Relaxed structures: β-Al1.25In0.5Ga0.25O3/β-Al0.5Ga1.5O3 on β-AlGaO3(010)

Each layer is strained to the substrate's lattice, and an alloy is one ordered cell. In a superlattice, the layers' middles were held while the interfaces relaxed.

Bulk beta-Al1.25In0.5Ga0.25O3, strained in its (010) plane (Al1.25In0.5Ga0.25O3), relaxed in r2SCAN:
{"group": "Pm", "cell": {"a": 5.714, "b": 3.112, "c": 12.012, "beta": 103.57}, "sites": [["Al", "1a", 0.2941, 0, 0.0825], ["Al", "1a", 0.7069, 0, 0.9167], ["Al", "1b", 0.1528, 0.5, 0.8557], ["Al", "1b", 0.1956, 0.5, 0.4023], ["Al", "1b", 0.852, 0.5, 0.1452], ["Ga", "1b", 0.8001, 0.5, 0.5974], ["In", "1a", 0.3376, 0, 0.6633], ["In", "1a", 0.6568, 0, 0.3335], ["O", "1a", 0.048, 0, 0.1483], ["O", "1a", 0.2251, 0, 0.4787], ["O", "1a", 0.3924, 0, 0.8478], ["O", "1a", 0.6083, 0, 0.1523], ["O", "1a", 0.7701, 0, 0.5146], ["O", "1a", 0.9547, 0, 0.8519], ["O", "1b", 0.1004, 0.5, 0.6917], ["O", "1b", 0.2594, 0.5, 0.0105], ["O", "1b", 0.4174, 0.5, 0.3281], ["O", "1b", 0.5789, 0.5, 0.6794], ["O", "1b", 0.7428, 0.5, 0.99], ["O", "1b", 0.9066, 0.5, 0.3103]]}

A superlattice of the two layers (25 Al, 24 Ga, 7 In and 84 O atoms), relaxed in r2SCAN:
140
Lattice="5.714 0 0 -2.8961 11.6772 0 0 0 21.433" pbc="T T T"
Al 2.904 3.93 0.032
In -0.148 7.723 0.037
Ga 1.334 1.837 1.45
O -1.424 11.607 1.424
O 4.243 0.087 1.478
O 1.584 3.816 1.484
O 4.054 3.91 1.521
Ga -0.034 4.734 1.49
Ga 1.535 9.869 1.453
Ga 2.809 6.819 1.55
O 1.293 7.877 1.621
O -1.372 7.773 1.71
Ga 4.284 1.073 3.01
O 0.156 1.966 2.984
O 2.725 2.068 3.008
Al 2.922 3.959 3.031
O 0.016 5.827 2.978
O 2.77 5.786 3.041
O 0.098 9.614 3.013
O 2.669 9.779 3.002
Ga -1.44 10.628 2.983
Al -0.102 7.698 3.069
O 4.236 0.029 4.517
Ga 1.345 1.894 4.517
O 1.587 3.864 4.517
O 4.077 3.941 4.517
Ga -0.025 4.798 4.517
Ga 2.843 6.879 4.517
O -1.259 7.737 4.517
O 1.231 7.813 4.517
Ga 1.473 9.783 4.517
O -1.418 11.648 4.517
Ga 4.276 1.071 6.023
O 0.142 1.973 6.023
O 2.731 2.088 6.023
Al 2.931 4 6.023
O 0.016 5.841 6.023
O 2.802 5.836 6.023
Al -0.114 7.677 6.023
O 0.087 9.589 6.023
O 2.676 9.704 6.023
Ga -1.458 10.606 6.023
O 4.242 0.061 7.545
O 1.577 3.848 7.53
O 4.086 3.937 7.503
Ga 2.843 6.873 7.524
O -1.254 7.715 7.503
O 1.239 7.82 7.524
Ga 1.477 9.825 7.546
O -1.41 11.641 7.533
Ga 1.331 1.867 7.553
Ga -0.024 4.822 7.558
Al 2.918 3.948 8.973
O 2.773 5.8 9.019
Al -0.085 7.717 8.963
O 0.098 9.638 9.016
Ga 4.283 1.073 9.08
O 0.198 1.868 9.117
O 2.713 2.047 9.086
O 0.045 5.838 9.112
O 2.667 9.791 9.062
Ga -1.444 10.647 9.082
O 4.184 3.935 10.338
O -1.329 7.82 10.333
O 1.479 3.752 10.449
O 1.283 7.909 10.418
Al 0.004 4.745 10.509
Ga 2.831 6.92 10.459
O 4.245 0.1 10.63
Al 1.329 1.805 10.611
Ga 1.52 9.889 10.613
O -1.431 11.631 10.632
In 2.946 3.972 12.029
In -0.117 7.68 12.025
Al 4.282 1.016 12.137
O 0.15 1.812 12.117
O 2.69 1.85 12.089
O 0.031 5.545 12.11
O 2.789 6.061 12.087
O 0.119 9.838 12.142
Al -1.45 10.7 12.144
O 2.701 9.871 12.173
O 1.434 3.642 13.644
O 4.249 3.812 13.637
O -1.384 7.92 13.638
O 1.342 8.056 13.632
O 4.263 0.114 13.651
Al 1.27 1.737 13.672
Al 0.016 4.681 13.663
Ga 2.814 6.993 13.657
Al 1.517 9.962 13.678
O -1.446 11.592 13.664
Al 4.266 0.963 15.209
O 0.144 1.732 15.209
O 2.667 1.779 15.209
In 2.901 3.894 15.209
O 0.063 5.59 15.209
O 2.764 6.009 15.209
In -0.06 7.745 15.209
O 0.147 9.899 15.209
O 2.659 9.948 15.209
Al -1.456 10.705 15.209
O 4.261 0.123 16.765
Al 1.255 1.695 16.765
O 1.408 3.624 16.765
O 4.254 3.832 16.765
Al 0.016 4.698 16.765
Ga 2.825 6.975 16.765
O -1.393 7.933 16.765
O 1.376 8.077 16.765
Al 1.538 9.992 16.765
O -1.455 11.56 16.765
Al 4.28 0.988 18.297
O 0.142 1.794 18.315
O 2.68 1.811 18.325
O -0.002 5.538 18.33
O 2.715 6.005 18.303
In -0.078 7.695 18.34
O 0.143 9.868 18.316
O 2.669 9.935 18.298
Al -1.448 10.692 18.311
In 2.93 3.927 18.365
O 4.26 0.078 19.801
Al 1.326 1.782 19.825
Al 1.524 9.933 19.814
O -1.433 11.62 19.837
Al -0.021 4.65 19.89
Ga 2.783 6.884 19.914
O -1.449 7.88 19.875
O 1.351 8.022 19.888
O 1.478 3.71 19.957
O 4.139 3.894 20.073
Ga 4.276 1.054 21.35
O 0.186 1.869 21.318
O 0.051 5.651 21.323
O 0.119 9.848 21.343
O 2.699 9.874 21.321
Al -1.455 10.7 21.338
O 2.704 2.027 21.352
O 2.786 5.828 21.417
